Relaxed point defects in CdBeTe2 (I-42d)

Each is one defect in a periodic cell, named by the atoms that it adds and removes. Nearby atoms may have rearranged, and its site needn't be the most stable one. Unless it was free, the lattice is the bulk crystal's, which may come from another functional.

One interstitial H atom (Be12Cd12HTe24, charge +1), relaxed in r2SCAN+rVV10:
49
Lattice="3.0707 -9.2121 -5.8866 3.0707 9.2121 -5.8866 9.2121 -3.0707 5.8866" pbc="T T T"
Cd 6.148 -3.113 -8.827
Be 9.265 -0.104 -8.771
Cd 5.674 3.39 -8.401
Te 4.614 -4.964 -7.359
Te 7.676 -1.271 -7.351
Te 4.565 1.139 -7.322
Be 6.227 -6.145 -5.971
Cd 3.104 -3.097 -5.901
Cd 9.22 -3.116 -5.877
Be 12.254 -0.054 -5.882
Be 6.166 -0.042 -5.874
Cd 9.224 3.005 -5.855
Be 6.133 6.118 -5.878
Te 5.067 -7.876 -4.57
Te 7.369 -4.659 -4.415
Te 13.484 -4.67 -4.388
Te 4.922 -1.572 -4.422
Te 11.045 -1.566 -4.407
Te 7.372 1.498 -4.412
Te 4.912 4.57 -4.426
H 4.217 -6.764 -3.629
Cd 9.227 -6.185 -2.951
Be 6.143 -3.107 -2.978
Be 12.243 -3.119 -2.958
Cd 3.073 -0.033 -2.969
Be 6.157 3.046 -2.964
Be 12.237 3.079 -2.956
Cd 9.212 -0.03 -2.93
Cd 9.203 6.117 -2.909
Te 10.739 -10.452 -1.459
Te 7.682 -8.02 -1.472
Te 10.737 -4.343 -1.469
Te 1.54 -1.869 -1.483
Te 7.677 -1.894 -1.493
Te 4.641 1.789 -1.506
Te 10.754 1.812 -1.472
Te 7.677 4.258 -1.469
Te 4.642 -4.317 -1.44
Cd 12.171 6.035 -0.057
Be 9.196 -3.116 -0.014
Cd 6.173 -0.047 -0.007
Cd 12.236 -0.041 0.048
Be 9.206 3.019 -0.008
Te 10.377 -7.64 1.417
Te 7.947 -4.608 1.474
Te 4.31 -1.571 1.467
Te 10.41 -1.591 1.483
Te 7.989 1.492 1.47
Be 9.21 -0.04 2.94

One interstitial H atom (Be12Cd12HTe24, charge -1), relaxed in r2SCAN+rVV10:
49
Lattice="3.0707 -9.2121 -5.8866 3.0707 9.2121 -5.8866 9.2121 -3.0707 5.8866" pbc="T T T"
Cd 6.143 -0.019 -11.611
Cd 6.192 2.956 -8.871
Be 9.103 -0.023 -8.812
Cd 6.201 -3.204 -8.718
Te 4.439 -4.929 -7.322
H 7.472 -4.41 -7.286
Te 7.649 -1.238 -7.295
Te 4.584 1.191 -7.349
Be 6.732 -5.316 -6.556
Be 12.263 -0.051 -5.861
Be 6.113 -0.018 -5.87
Be 6.109 6.11 -5.898
Cd 9.132 -3.155 -5.846
Te 4.93 4.544 -4.457
Te 4.97 -7.705 -4.436
Te 13.511 -4.693 -4.351
Te 11.041 -1.601 -4.403
Te 4.875 -1.533 -4.375
Te 7.41 1.495 -4.437
Te 7.331 -4.631 -4.275
Be 6.183 3.003 -2.984
Cd 9.194 -6.192 -2.882
Be 6.103 -3.059 -2.896
Be 12.272 -3.131 -2.932
Cd 9.214 -0.057 -2.934
Cd 3.01 -0.005 -2.892
Be 12.256 3.033 -2.919
Cd 9.167 6.107 -2.909
Te 7.659 -8.054 -1.455
Te 4.567 -4.327 -1.469
Te 4.627 1.836 -1.528
Te 10.72 -10.519 -1.425
Te 10.703 -4.304 -1.437
Te 1.482 -1.858 -1.44
Te 7.625 -1.824 -1.417
Te 10.721 1.805 -1.446
Te 7.669 4.249 -1.449
Cd 6.15 -6.162 -0.032
Be 9.163 -3.081 0.025
Cd 12.268 -0.041 0.007
Be 9.197 3.043 0.028
Cd 12.219 -6.134 0.073
Cd 6.044 0 0.061
Te 10.413 -7.735 1.527
Te 7.954 -4.632 1.492
Te 4.239 -1.584 1.513
Te 10.396 -1.546 1.494
Te 7.937 1.503 1.487
Be 9.132 -0.049 2.967

One interstitial H atom (Be12Cd12HTe24, atomic moments summing to 0.5 μB), loosely relaxed in r2SCAN+rVV10:
49
Lattice="3.0707 -9.2121 -5.8866 3.0707 9.2121 -5.8866 9.2121 -3.0707 5.8866" pbc="T T T"
Cd 6.133 -3.115 -8.796
Be 9.278 -0.098 -8.815
Cd 5.876 3.245 -8.636
Te 7.673 -1.25 -7.36
Te 4.606 -4.967 -7.326
Te 4.553 1.179 -7.303
Be 6.227 -6.193 -5.956
Cd 3.07 -3.118 -5.855
Cd 9.185 -3.109 -5.865
Be 6.139 -0.029 -5.884
Be 12.243 -0.03 -5.87
Cd 9.217 3.047 -5.894
Be 6.143 6.132 -5.87
Cd 3.043 3.052 -5.835
Te 5.201 -8.001 -4.691
Te 7.345 -4.667 -4.398
Te 13.493 -4.651 -4.375
Te 4.919 -1.569 -4.413
Te 11.041 -1.573 -4.402
Te 7.39 1.507 -4.433
Te 4.916 4.594 -4.41
H 3.966 -6.771 -3.832
Be 6.188 3.058 -2.982
Cd 9.21 -6.177 -2.935
Be 6.128 -3.104 -2.94
Be 12.256 -3.105 -2.922
Cd 3.069 -0.035 -2.938
Cd 9.213 -0.021 -2.932
Be 12.227 3.073 -2.947
Cd 9.238 6.099 -2.894
Te 7.667 -8.019 -1.473
Te 10.738 -4.343 -1.455
Te 1.527 -1.895 -1.49
Te 7.682 -1.879 -1.479
Te 4.676 1.817 -1.542
Te 10.742 -10.454 -1.418
Te 4.616 -4.288 -1.423
Te 10.736 1.823 -1.45
Te 7.676 4.268 -1.446
Be 9.205 -3.101 0.003
Cd 6.146 -0.038 -0.001
Be 9.197 3.03 0.022
Cd 12.227 6.052 -0.019
Te 10.33 -7.633 1.453
Te 7.959 -4.611 1.476
Te 4.357 -1.614 1.498
Te 10.416 -1.57 1.502
Te 7.977 1.491 1.491
Be 9.198 -0.039 2.972
